Relaxed surfaces of LiH (Fm-3m)

Miller indices refer to the conventional cell with roughly a = 4.0 Å. A slab's termination, or an adsorbate's site, needn't be the most stable one. Unless it was free, the lattice is the bulk crystal's, which may come from another functional.

A (100) slab (8 H and 8 Li atoms), relaxed in r2SCAN:
16
Lattice="2.8318 0 0 0 2.8318 0 0 0 28.0766" pbc="T T F"
H 1.416 1.416 7.026
Li 0 0 7.077
H 0 0 9.03
Li 1.416 1.416 9.028
Li 0 0 11.031
H 1.416 1.416 11.029
H 0 0 13.035
Li 1.416 1.416 13.036
Li 0 0 15.041
H 1.416 1.416 15.042
H 0 0 17.048
Li 1.416 1.416 17.045
Li 0 0 19.049
H 1.416 1.416 19.046
Li 1.416 1.416 20.999
H 0 0 21.051
